Relaxed structures: K4ZnSb2

Films of K4ZnSb2 with (11-20) faces were cut to different thicknesses. Each has the bulk's composition, and bare surfaces. Indices refer to the conventional cell of the ordered crystal (R-3m). The in-plane lattice was held at the bulk's, and all atoms relaxed.

K4ZnSb2 (R-3m), relaxed in HSE06:
{"group": "R-3m", "cell": {"a": 6.04, "c": 28.941}, "sites": [["K", "6c", 0, 0, 0.2087], ["K", "6c", 0, 0, 0.3846], ["Sb", "6c", 0, 0, 0.0861], ["Zn", "3a", 0, 0, 0]]}

K4ZnSb2 (R-3m), relaxed in r2SCAN+rVV10:
{"group": "R-3m", "cell": {"a": 5.948, "c": 28.646}, "sites": [["K", "6c", 0, 0, 0.2084], ["K", "6c", 0, 0, 0.38], ["Sb", "6c", 0, 0, 0.086], ["Zn", "3a", 0, 0, 0]]}

The (11-20) surface of K4ZnSb2 (R-3m), 5.9 Å film, relaxed in HSE06:
14
Lattice="10.2581 -0.0154 0 -3.5432 9.8458 0 0 0 15.9692" pbc="T T F"
K 8.14 1.81 6.245
K -1.425 8.02 6.245
K 3.003 2.899 6.491
K 3.712 6.932 6.491
Sb 6.044 4.496 7.105
Sb 0.671 5.335 7.105
Zn -1.772 4.923 7.239
Zn 0 0 8.73
Sb 2.443 0.412 8.864
Sb 4.272 9.418 8.864
K 5.484 2.009 9.478
K 1.231 7.822 9.478
K 0.347 3.097 9.724
K 6.368 6.733 9.724

The (11-20) surface of K4ZnSb2 (R-3m), 5.9 Å film, relaxed in PBEsol:
14
Lattice="10.1253 0 0 -3.4828 9.678 0 0 0 15.9692" pbc="T T F"
K 8.123 1.945 6.209
K -1.48 7.733 6.209
K 3.019 2.796 6.51
K 3.623 6.882 6.51
Sb 5.953 4.544 7.186
Sb 0.689 5.134 7.186
Zn -1.741 4.839 7.459
Zn 0 0 8.511
Sb 2.431 0.295 8.783
Sb 4.212 9.383 8.783
K 5.365 2.043 9.459
K 1.278 7.635 9.459
K 0.261 2.894 9.76
K 6.381 6.784 9.76

The (11-20) surface of K4ZnSb2 (R-3m), 5.9 Å film, relaxed in r2SCAN:
14
Lattice="10.2098 -0.0111 0 -3.5225 9.7883 0 0 0 15.9692" pbc="T T F"
K 8.237 2 6.177
K -1.549 7.777 6.177
K 3.053 2.832 6.518
K 3.634 6.945 6.518
Sb 6.015 4.614 7.19
Sb 0.672 5.163 7.19
Zn -1.761 4.894 7.483
Zn 0 0 8.487
Sb 2.433 0.269 8.78
Sb 4.254 9.508 8.78
K 5.395 2.051 9.451
K 1.292 7.726 9.451
K 0.212 2.883 9.793
K 6.475 6.894 9.793

The (11-20) surface of K4ZnSb2 (R-3m), 5.9 Å film, relaxed in r2SCAN+rVV10:
14
Lattice="10.1479 0.0021 0 -3.4885 9.6939 0 0 0 15.9692" pbc="T T F"
K 8.221 2.086 6.136
K -1.561 7.61 6.136
K 3.078 2.772 6.518
K 3.581 6.924 6.518
Sb 5.976 4.655 7.24
Sb 0.683 5.041 7.24
Zn -1.744 4.847 7.614
Zn 0 0 8.355
Sb 2.428 0.194 8.729
Sb 4.232 9.502 8.729
K 5.326 2.077 9.451
K 1.334 7.619 9.451
K 0.183 2.763 9.833
K 6.476 6.933 9.833

The (11-20) surface of K4ZnSb2 (R-3m), 8.9 Å film, relaxed in HSE06:
21
Lattice="10.2581 -0.0154 0 -3.5432 9.8458 0 0 0 18.9384" pbc="T T F"
Zn -1.772 4.923 6.393
K 2.889 2.999 6.488
Sb 6.095 4.207 6.525
Sb 0.62 5.623 6.525
K 3.826 6.831 6.488
K 8.148 1.477 6.579
K -1.433 8.353 6.579
Zn 0 0 9.469
Sb 2.384 0.712 9.469
K 5.59 2.197 9.469
K 0.134 3.737 9.469
K 6.581 6.093 9.469
K 1.125 7.633 9.469
Sb 4.331 9.119 9.469
K 8.148 1.477 12.359
Sb 6.095 4.207 12.414
Sb 0.62 5.623 12.414
K -1.433 8.353 12.359
K 2.889 2.999 12.45
Zn -1.772 4.923 12.546
K 3.826 6.831 12.45

The (11-20) surface of K4ZnSb2 (R-3m), 8.9 Å film, relaxed in PBEsol:
21
Lattice="10.1253 0 0 -3.4828 9.678 0 0 0 18.9384" pbc="T T F"
K 2.865 2.923 6.534
Zn -1.741 4.839 6.477
K 3.778 6.755 6.534
K 8.125 1.502 6.618
Sb 6.008 4.159 6.561
Sb 0.634 5.519 6.561
K -1.483 8.176 6.618
Zn 0 0 9.469
Sb 2.369 0.692 9.469
K 5.527 2.179 9.469
K 0.104 3.653 9.469
K 6.539 6.025 9.469
K 1.116 7.499 9.469
Sb 4.273 8.986 9.469
K 8.125 1.502 12.32
K -1.483 8.176 12.32
K 2.865 2.923 12.404
Sb 6.008 4.159 12.377
Sb 0.634 5.519 12.377
K 3.778 6.755 12.404
Zn -1.741 4.839 12.461

The (11-20) surface of K4ZnSb2 (R-3m), 8.9 Å film, relaxed in r2SCAN:
21
Lattice="10.2098 -0.0111 0 -3.5225 9.7883 0 0 0 18.9384" pbc="T T F"
K 2.898 2.955 6.508
Sb 6.068 4.213 6.541
Zn -1.761 4.894 6.455
Sb 0.619 5.564 6.541
K 3.789 6.823 6.508
K 8.215 1.524 6.575
K -1.528 8.253 6.575
Zn 0 0 9.469
Sb 2.373 0.686 9.469
K 5.571 2.188 9.469
K 0.086 3.676 9.469
K 6.602 6.101 9.469
K 1.117 7.589 9.469
Sb 4.314 9.091 9.469
K 8.215 1.524 12.363
K 2.898 2.955 12.431
Sb 6.068 4.213 12.397
Sb 0.619 5.564 12.397
K 3.789 6.823 12.431
K -1.528 8.253 12.363
Zn -1.761 4.894 12.484

The (11-20) surface of K4ZnSb2 (R-3m), 8.9 Å film, relaxed in r2SCAN+rVV10:
21
Lattice="10.1479 0.0021 0 -3.4885 9.6939 0 0 0 18.9384" pbc="T T F"
K 2.887 2.911 6.52
Zn -1.744 4.847 6.473
K 3.772 6.785 6.52
K 8.187 1.514 6.578
Sb 6.029 4.184 6.559
Sb 0.63 5.512 6.559
K -1.528 8.182 6.578
Zn 0 0 9.469
Sb 2.368 0.681 9.469
K 5.541 2.181 9.469
K 0.068 3.63 9.469
K 6.591 6.066 9.469
K 1.119 7.515 9.469
Sb 4.291 9.015 9.469
K 8.187 1.514 12.361
K 2.887 2.911 12.418
Sb 6.029 4.184 12.38
Sb 0.63 5.512 12.38
K 3.772 6.785 12.418
K -1.528 8.182 12.361
Zn -1.744 4.847 12.466

The (11-20) surface of K4ZnSb2 (R-3m), 11.9 Å film, relaxed in HSE06:
28
Lattice="10.2581 -0.0154 0 -3.5432 9.8458 0 0 0 21.9076" pbc="T T F"
K 8.171 1.5 6.474
K 2.894 2.997 6.464
Zn -1.772 4.923 6.547
K 3.821 6.833 6.464
K -1.456 8.33 6.474
Sb 6.095 4.214 6.65
Sb 0.62 5.616 6.65
Sb 2.377 0.738 9.239
Sb 4.338 9.093 9.239
Zn 0 0 9.25
K 5.637 2.127 9.513
K 1.078 7.703 9.513
K 0.195 3.719 9.557
K 6.52 6.112 9.557
K 8.292 1.189 12.351
K 2.85 2.78 12.395
K 3.865 7.05 12.395
K -1.577 8.642 12.351
Sb 6.109 4.17 12.668
Zn -1.772 4.923 12.657
Sb 0.606 5.66 12.668
Sb 2.391 0.693 15.258
Sb 4.324 9.137 15.258
Zn 0 0 15.36
K 5.593 1.91 15.444
K 0.316 3.407 15.434
K 6.399 6.423 15.434
K 1.122 7.92 15.444

The (11-20) surface of K4ZnSb2 (R-3m), 11.9 Å film, relaxed in PBEsol:
28
Lattice="10.1253 0 0 -3.4828 9.678 0 0 0 21.9076" pbc="T T F"
K 8.154 1.524 6.545
K 2.869 2.927 6.523
K 3.774 6.751 6.523
K -1.512 8.154 6.545
Sb 6.01 4.163 6.716
Zn -1.741 4.839 6.653
Sb 0.633 5.515 6.716
Zn 0 0 9.275
Sb 2.359 0.725 9.264
Sb 4.283 8.953 9.264
K 5.568 2.109 9.543
K 1.074 7.569 9.543
K 0.139 3.634 9.585
K 6.504 6.044 9.585
K 8.245 1.205 12.323
K -1.602 8.473 12.323
K 2.816 2.73 12.364
K 3.827 6.948 12.364
Sb 6.025 4.114 12.643
Zn -1.741 4.839 12.632
Sb 0.618 5.564 12.643
Sb 2.374 0.676 15.192
Sb 4.269 9.002 15.192
Zn 0 0 15.255
K 5.515 1.912 15.384
K 0.23 3.315 15.362
K 6.413 6.363 15.362
K 1.127 7.766 15.384

The (11-20) surface of K4ZnSb2 (R-3m), 11.9 Å film, relaxed in r2SCAN:
28
Lattice="10.2098 -0.0111 0 -3.5225 9.7883 0 0 0 21.9076" pbc="T T F"
K 8.252 1.551 6.493
K 2.902 2.96 6.481
K 3.785 6.817 6.481
K -1.564 8.226 6.493
Zn -1.761 4.894 6.619
Sb 6.07 4.216 6.677
Sb 0.617 5.561 6.677
Sb 2.362 0.722 9.248
Sb 4.325 9.055 9.248
Zn 0 0 9.262
K 5.607 2.121 9.524
K 1.081 7.656 9.524
K 0.126 3.664 9.576
K 6.562 6.113 9.576
K 8.323 1.219 12.332
K -1.636 8.559 12.332
K 2.842 2.762 12.383
K 3.846 7.015 12.383
Zn -1.761 4.894 12.645
Sb 6.086 4.161 12.66
Sb 0.601 5.616 12.66
Sb 2.378 0.667 15.231
Sb 4.309 9.11 15.231
Zn 0 0 15.288
K 5.547 1.923 15.427
K 0.197 3.332 15.415
K 6.49 6.445 15.415
K 1.141 7.854 15.427

The (11-20) surface of K4ZnSb2 (R-3m), 11.9 Å film, relaxed in r2SCAN+rVV10:
28
Lattice="10.1479 0.0021 0 -3.4885 9.6939 0 0 0 21.9076" pbc="T T F"
K 8.226 1.545 6.511
K 2.893 2.916 6.495
K 3.766 6.78 6.495
K -1.567 8.152 6.511
Sb 6.03 4.189 6.706
Zn -1.744 4.847 6.652
Sb 0.629 5.507 6.706
Zn 0 0 9.28
Sb 2.358 0.714 9.265
Sb 4.301 8.982 9.265
K 5.573 2.118 9.543
K 1.086 7.578 9.543
K 0.11 3.618 9.587
K 6.55 6.078 9.587
K 8.294 1.232 12.321
K -1.634 8.465 12.321
K 2.83 2.731 12.364
K 3.829 6.965 12.364
Sb 6.045 4.135 12.643
Zn -1.744 4.847 12.627
Sb 0.614 5.561 12.643
Sb 2.373 0.66 15.201
Sb 4.286 9.036 15.201
Zn 0 0 15.256
K 5.51 1.933 15.413
K 0.178 3.305 15.397
K 6.482 6.391 15.397
K 1.149 7.763 15.413

The (11-20) surface of K4ZnSb2 (R-3m), 14.8 Å film, relaxed in HSE06:
35
Lattice="10.2581 -0.0154 0 -3.5432 9.8458 0 0 0 24.8768" pbc="T T F"
K 2.891 3.003 6.438
Zn -1.772 4.923 6.419
K 3.824 6.828 6.438
K 8.174 1.482 6.484
Sb 6.099 4.2 6.544
Sb 0.616 5.63 6.544
K -1.459 8.349 6.484
Zn 0 0 9.323
Sb 2.372 0.752 9.305
Sb 4.342 9.078 9.305
K 5.635 2.134 9.442
K 1.08 7.696 9.442
K 0.165 3.722 9.456
K 6.55 6.108 9.456
K 8.201 1.135 12.438
K 2.808 2.842 12.438
Sb 6.125 4.111 12.438
Zn -1.772 4.923 12.438
Sb 0.59 5.72 12.438
K 3.907 6.988 12.438
K -1.486 8.695 12.438
K 5.635 2.134 15.434
K 0.165 3.722 15.421
K 6.55 6.108 15.421
K 1.08 7.696 15.434
Zn 0 0 15.554
Sb 2.372 0.752 15.572
Sb 4.342 9.078 15.572
Sb 6.099 4.2 18.333
Sb 0.616 5.63 18.333
K 8.174 1.482 18.392
K 2.891 3.003 18.438
K 3.824 6.828 18.438
K -1.459 8.349 18.392
Zn -1.772 4.923 18.458

The (11-20) surface of K4ZnSb2 (R-3m), 14.8 Å film, relaxed in PBEsol:
35
Lattice="10.1253 0 0 -3.4828 9.678 0 0 0 24.8768" pbc="T T F"
K 2.861 2.935 6.527
Zn -1.741 4.839 6.547
K 3.781 6.743 6.527
K 8.15 1.499 6.575
Sb 6.015 4.144 6.634
Sb 0.628 5.534 6.634
K -1.507 8.179 6.575
Zn 0 0 9.367
Sb 2.353 0.745 9.354
Sb 4.29 8.934 9.354
K 5.568 2.108 9.49
K 0.108 3.641 9.509
K 6.535 6.037 9.509
K 1.075 7.57 9.49
K 8.182 1.158 12.438
K 2.776 2.79 12.438
Sb 6.043 4.049 12.438
Zn -1.741 4.839 12.438
Sb 0.599 5.629 12.438
K 3.866 6.888 12.438
K -1.539 8.52 12.438
K 5.568 2.108 15.387
K 0.108 3.641 15.368
K 6.535 6.037 15.368
K 1.075 7.57 15.387
Zn 0 0 15.509
Sb 2.353 0.745 15.522
Sb 4.29 8.934 15.522
Sb 6.015 4.144 18.243
Sb 0.628 5.534 18.243
K 8.15 1.499 18.302
K 2.861 2.935 18.35
Zn -1.741 4.839 18.33
K 3.781 6.743 18.35
K -1.507 8.179 18.302

The (11-20) surface of K4ZnSb2 (R-3m), 14.8 Å film, relaxed in r2SCAN:
35
Lattice="10.2098 -0.0111 0 -3.5225 9.7883 0 0 0 24.8768" pbc="T T F"
K 8.243 1.527 6.503
K 2.896 2.965 6.466
Zn -1.761 4.894 6.499
K 3.791 6.812 6.466
K -1.556 8.25 6.503
Sb 6.074 4.202 6.581
Sb 0.614 5.575 6.581
Zn 0 0 9.336
Sb 2.358 0.737 9.32
Sb 4.33 9.04 9.32
K 5.607 2.123 9.454
K 0.092 3.666 9.484
K 6.595 6.111 9.484
K 1.08 7.654 9.454
K 8.256 1.165 12.438
K 2.805 2.818 12.438
Sb 6.104 4.094 12.438
Zn -1.761 4.894 12.438
Sb 0.583 5.683 12.438
K 3.882 6.96 12.438
K -1.569 8.612 12.438
K 5.607 2.123 15.422
K 0.092 3.666 15.393
K 6.595 6.111 15.393
K 1.08 7.654 15.422
Zn 0 0 15.54
Sb 2.358 0.737 15.556
Sb 4.33 9.04 15.556
Sb 6.074 4.202 18.296
Sb 0.614 5.575 18.296
K 8.243 1.527 18.374
K 2.896 2.965 18.41
Zn -1.761 4.894 18.378
K 3.791 6.812 18.41
K -1.556 8.25 18.374

The (11-20) surface of K4ZnSb2 (R-3m), 14.8 Å film, relaxed in r2SCAN+rVV10:
35
Lattice="10.1479 0.0021 0 -3.4885 9.6939 0 0 0 24.8768" pbc="T T F"
K 8.217 1.513 6.535
K 2.882 2.927 6.498
Zn -1.744 4.847 6.538
K 3.777 6.769 6.498
K -1.558 8.183 6.535
Sb 6.036 4.166 6.623
Sb 0.623 5.53 6.623
Zn 0 0 9.368
Sb 2.35 0.738 9.35
Sb 4.309 8.958 9.35
K 5.574 2.11 9.48
K 0.071 3.625 9.507
K 6.588 6.071 9.507
K 1.085 7.586 9.48
K 8.236 1.172 12.438
K 2.793 2.79 12.438
Sb 6.066 4.063 12.438
Zn -1.744 4.847 12.438
Sb 0.593 5.633 12.438
K 3.866 6.906 12.438
K -1.577 8.524 12.438
K 5.574 2.11 15.396
K 0.071 3.625 15.37
K 6.588 6.071 15.37
K 1.085 7.586 15.396
Zn 0 0 15.509
Sb 2.35 0.738 15.527
Sb 4.309 8.958 15.527
K 8.217 1.513 18.342
Sb 6.036 4.166 18.254
Zn -1.744 4.847 18.339
Sb 0.623 5.53 18.254
K -1.558 8.183 18.342
K 2.882 2.927 18.379
K 3.777 6.769 18.379
